Relaxed surfaces of NdSF (P4/nmm)

Miller indices refer to the conventional cell with roughly a = 4.0 Å, c = 6.9 Å. A slab's termination, or an adsorbate's site, needn't be the most stable one. Unless it was free, the lattice is the bulk crystal's, which may come from another functional.

A (111) slab (10 F, 10 Nd and 10 S atoms), relaxed in r2SCAN:
30
Lattice="5.5808 0 0 2.7904 7.4763 0 0 0 27.2828" pbc="T T F"
S 2.79 1.765 7.891
Nd 5.581 1.055 8.095
F 4.058 6.497 8.532
F 7.104 6.497 8.532
S 5.581 3.709 8.879
Nd 2.79 4.451 9.177
Nd 5.581 7.304 10.258
S 5.581 0.736 10.775
F 4.159 5.401 11.063
F 7.003 5.401 11.063
S 2.79 2.604 11.389
Nd 5.581 3.435 11.756
Nd 2.79 6.35 12.98
S 5.581 7.123 13.22
F 4.172 4.352 13.641
F 6.99 4.352 13.641
S 5.581 1.581 14.063
Nd 2.79 2.354 14.303
Nd 5.581 5.269 15.526
S 2.79 6.1 15.894
F 1.422 3.303 16.22
F 4.159 3.303 16.22
S 2.79 0.491 16.508
Nd 5.581 1.4 17.025
Nd 2.79 4.252 18.106
S 5.581 4.995 18.404
F 1.523 2.207 18.75
F 4.058 2.207 18.75
Nd 2.79 0.173 19.188
S 2.79 6.939 19.392

A (001) slab (4 F, 4 Nd and 4 S atoms), relaxed in r2SCAN:
12
Lattice="3.9462 0 0 0 3.9462 0 0 0 27.3294" pbc="T T F"
S 2.96 2.96 7.685
Nd 0.987 0.987 8.623
F 2.96 0.987 10.203
F 0.987 2.96 10.203
Nd 2.96 2.96 11.778
S 0.987 0.987 12.633
S 2.96 2.96 14.697
Nd 0.987 0.987 15.552
F 2.96 0.987 17.126
F 0.987 2.96 17.126
Nd 2.96 2.96 18.706
S 0.987 0.987 19.644

A (211) slab (14 F, 14 Nd and 14 S atoms), relaxed in r2SCAN:
42
Lattice="7.9801 0 0 3.9029 7.914 0 0 0 27.5671" pbc="T T F"
F 3.64 4.96 7.682
Nd 5.065 6.733 8.04
S 7.557 5.699 8.393
F 10.918 7.779 8.431
S 2.43 1.197 8.718
Nd 8.883 7.897 9.535
Nd 2.807 3.894 9.553
S 5.335 2.733 10.14
F 8.572 3.165 10.124
S 4.582 6.117 10.588
F 9.511 5.695 10.754
Nd 7.13 4.789 11.127
Nd 0.92 1.071 11.265
F 6.554 0.245 11.574
S 7.342 7.677 11.902
S 2.633 3.148 12.322
F 7.487 2.691 12.518
Nd 5.16 1.895 12.925
Nd 10.797 6.003 12.914
F 8.47 5.16 13.343
S 5.382 4.736 13.58
S 0.647 0.162 13.987
F 9.442 7.651 14.224
Nd 8.849 3.003 14.642
Nd 7.115 6.809 14.653
F 6.522 2.207 15.049
S 3.395 1.75 15.245
S 2.59 5.135 15.665
F 7.455 4.653 15.993
Nd 5.108 3.827 16.302
Nd 6.879 0.109 16.44
F 8.401 7.117 16.813
S 5.349 6.695 16.979
F 5.436 1.733 17.443
S 8.674 2.164 17.427
Nd 3.221 1.004 18.014
Nd 9.029 4.915 18.032
S 3.599 3.701 18.849
F 6.994 5.032 19.136
S 10.354 7.113 19.174
Nd 4.866 6.079 19.527
F 6.292 7.852 19.885

A (312) slab (18 F, 18 Nd and 18 S atoms), relaxed in r2SCAN:
54
Lattice="8.9025 0 0 1.9055 10.3329 0 0 0 26.1907" pbc="T T F"
F 6.461 1.924 7.332
S 3.499 4.699 7.935
F 0.437 1.375 8.025
Nd 9.33 10.267 8.032
S 7.208 8.727 8.683
Nd 5.739 3.412 8.938
Nd 1.525 3.152 9.028
F 6.204 5.773 9.088
S 1.818 8.126 9.127
F 8.253 4.213 9.238
S 3.649 1.728 9.932
Nd 4.129 6.634 10.034
Nd 8.313 6.585 10.081
F 4.474 9.036 10.348
S 7.103 1.107 10.422
S 1.86 5.091 11.061
F 0.895 2.125 11.327
F 6.286 7.279 11.326
Nd 6.579 9.783 11.259
Nd 2.483 9.88 11.374
S 5.299 4.32 11.6
S 9.03 8.403 12.219
F 8.023 5.407 12.43
F 2.636 0.285 12.557
Nd 3.003 2.762 12.582
Nd 7.703 2.923 12.565
S 3.477 7.62 12.792
S 5.426 1.423 13.399
Nd 1.199 6.119 13.625
Nd 5.899 6.28 13.609
F 6.266 8.758 13.634
F 0.88 3.635 13.76
S 8.775 0.64 13.972
S 3.603 4.722 14.59
Nd 8.325 9.496 14.816
F 2.616 1.763 14.865
F 8.007 6.917 14.864
Nd 4.229 9.592 14.931
S 7.042 3.952 15.13
F 4.428 0.006 15.842
S 1.799 7.935 15.769
Nd 0.59 2.458 16.11
Nd 4.773 2.408 16.156
S 5.253 7.315 16.259
F 9.552 4.83 16.952
S 7.084 0.916 17.064
F 2.699 3.27 17.103
Nd 7.378 5.891 17.163
Nd 3.164 5.63 17.253
S 1.694 0.315 17.508
F 8.465 7.667 18.165
Nd 10.38 9.108 18.159
S 5.403 4.343 18.256
F 2.441 7.118 18.859

A (212) slab (14 F, 14 Nd and 14 S atoms), relaxed in r2SCAN:
42
Lattice="7.9801 0 0 -1.9514 8.6055 0 0 0 26.6791" pbc="T T F"
S -1.207 7.478 7.758
F 3.532 7.56 8.286
Nd 7.026 0.971 8.456
F 4.659 1.35 9.011
S 6.723 3.743 9.218
Nd 1.198 8.099 9.157
S 1.504 1.712 9.559
Nd 5.056 6.068 9.645
F 3.555 4.13 9.835
F 2.482 6.432 10.429
Nd 1.225 4.283 10.695
S 6.683 0.102 10.99
S -0.463 6.674 11.058
Nd 4.927 2.544 11.187
F 3.589 0.363 11.398
F 2.612 2.862 12.175
Nd 1.215 0.732 12.264
S 4.746 5.176 12.44
S -0.498 3.054 12.638
F 1.647 5.345 12.932
Nd 3.002 7.457 12.879
F 0.653 7.843 13.747
Nd -0.702 5.732 13.8
S 4.749 1.529 14.041
S 5.534 8.012 14.24
Nd 3.037 3.852 14.416
F 1.639 1.721 14.504
F 0.663 4.22 15.281
Nd 7.304 2.039 15.493
S 2.763 6.515 15.621
S 5.548 4.482 15.689
Nd 3.026 0.3 15.984
F -0.182 6.757 16.25
F 0.696 0.453 16.844
Nd 5.224 7.12 17.034
S 2.747 2.871 17.12
S 5.508 0.84 17.461
Nd 1.102 5.09 17.523
F -0.407 3.233 17.668
Nd 5.205 3.612 18.224
F -1.232 5.629 18.393
S 3.507 5.711 18.921

A (100) slab (8 F, 8 Nd and 8 S atoms), relaxed in r2SCAN:
24
Lattice="3.9462 0 0 0 6.936 0 0 0 29.3318" pbc="T T F"
F 0.987 1.401 6.816
S 2.96 4.706 7.731
Nd 2.96 2.011 7.827
F 2.96 0.124 9.622
Nd 0.987 5.35 9.669
S 0.987 2.477 9.817
F 0.987 0.016 11.678
Nd 2.96 1.574 11.739
S 2.96 4.525 11.697
F 2.96 0.005 13.684
S 0.987 2.438 13.689
Nd 0.987 5.353 13.656
S 2.96 4.499 15.643
F 0.987 6.931 15.648
Nd 2.96 1.583 15.676
S 0.987 2.411 17.635
Nd 0.987 5.362 17.593
F 2.96 6.92 17.653
S 2.96 4.459 19.515
Nd 2.96 1.586 19.663
F 0.987 6.813 19.71
Nd 0.987 4.925 21.505
S 0.987 2.23 21.601
F 2.96 5.535 22.516

A (313) slab (20 F, 20 Nd and 20 S atoms), relaxed in r2SCAN:
60
Lattice="7.9801 0 0 -1.9514 12.3255 0 0 0 27.4812" pbc="T T F"
S -1.192 10.603 7.788
F 3.524 10.631 8.303
Nd 7.03 0.263 8.735
S 6.794 6.741 8.855
Nd 1.217 11.062 9.231
F 4.662 0.594 9.331
F 3.458 6.885 9.344
Nd 5.121 8.918 9.444
S 6.727 2.929 9.842
S 1.509 0.867 9.923
Nd 1.18 7.178 10.329
F 2.479 9.226 10.283
F 3.554 3.25 10.499
Nd 5.057 5.23 10.537
S -0.46 9.414 10.987
S 4.74 11.405 11.133
Nd 1.22 3.265 11.368
F 2.48 5.435 11.382
Nd 4.935 1.505 11.628
F 1.648 11.626 11.57
S -0.481 5.612 12.05
S 4.715 7.694 12.109
Nd -0.733 11.886 12.487
F 2.617 1.681 12.654
F 1.631 7.837 12.652
Nd 3.004 9.945 12.849
S 7.482 1.812 13.146
S 4.754 3.953 13.209
Nd -0.751 8.109 13.592
F 1.65 4.053 13.707
F 0.65 10.209 13.775
Nd 3.051 6.153 13.89
S 4.749 0.125 14.335
S 5.526 10.309 14.272
Nd 7.277 4.317 14.633
F 1.635 0.255 14.827
F 0.669 6.425 14.829
Nd 3.033 2.376 14.994
S 5.565 6.568 15.372
S 2.781 8.65 15.431
Nd 7.296 0.432 15.853
F 0.652 2.637 15.911
F -0.18 8.827 16.1
Nd 1.08 10.997 16.114
S 5.54 2.857 16.348
S 2.76 4.848 16.494
Nd 5.223 9.032 16.944
F -1.254 11.012 16.983
F -0.179 5.036 17.199
Nd 1.12 7.084 17.153
S 2.742 1.07 17.558
S 3.553 11.334 17.639
Nd 5.159 5.344 18.037
F -1.158 7.377 18.137
F 7.57 1.342 18.15
Nd 1.083 3.2 18.25
S 3.486 7.521 18.626
Nd 5.201 1.674 18.747
F 6.756 3.631 19.178
S 3.492 3.659 19.693
